Relaxed crystal structures

BaSi2O2N2 (Cmc21), relaxed in r2SCAN+rVV10:
{"group": "Cmc2_1", "cell": {"a": 14.35, "b": 5.3, "c": 4.824}, "sites": [["Ba", "4a", 0, 0.7427, 0.23], ["Si", "8b", 0.1994, 0.1626, 0.2847], ["N", "8b", 0.2194, 0.1336, 0.6399], ["O", "8b", 0.0929, 0.2429, 0.228]]}

BaNiSi2O6 (I4/mmm), relaxed in r2SCAN+rVV10:
{"group": "I4/mmm", "cell": {"a": 6.996, "c": 10.934}, "sites": [["Ba", "4d", 0, 0.5, 0.25], ["Ni", "4e", 0, 0, 0.1253], ["Si", "8h", 0.2701, 0.2701, 0], ["O", "8j", 0.2309, 0.5, 0], ["O", "16m", 0.1879, 0.1879, 0.1269]]}

BaSi2O5 (P-3), relaxed in r2SCAN+rVV10:
{"group": "P-3", "cell": {"a": 5.042, "c": 10.067}, "sites": [["Ba", "2d", "2/3", "1/3", 0.1177], ["Si", "2c", 0, 0, 0.3046], ["Si", "2d", "1/3", "2/3", 0.3057], ["O", "2c", 0, 0, 0.1472], ["O", "2d", "1/3", "2/3", 0.1456], ["O", "6g", 0.2664, 0.3339, 0.361]]}

BaMgSi2O6 (I4/mmm), no spin, relaxed in r2SCAN+rVV10:
{"group": "I4/mmm", "cell": {"a": 7.177, "c": 10.752}, "sites": [["Ba", "4d", 0, 0.5, 0.25], ["Mg", "4e", 0, 0, 0.143], ["Si", "8h", 0.2746, 0.2746, 0], ["O", "8j", 0.237, 0.5, 0], ["O", "16m", 0.193, 0.193, 0.1273]]}

BaFeSi2O6 (I4/mmm), relaxed in r2SCAN+rVV10:
{"group": "I4/mmm", "cell": {"a": 7.172, "c": 10.85}, "sites": [["Ba", "4d", 0, 0.5, 0.25], ["Fe", "4e", 0, 0, 0.1331], ["Si", "8h", 0.2758, 0.2758, 0], ["O", "8j", 0.2353, 0.5, 0], ["O", "16m", 0.1943, 0.1943, 0.1268]]}
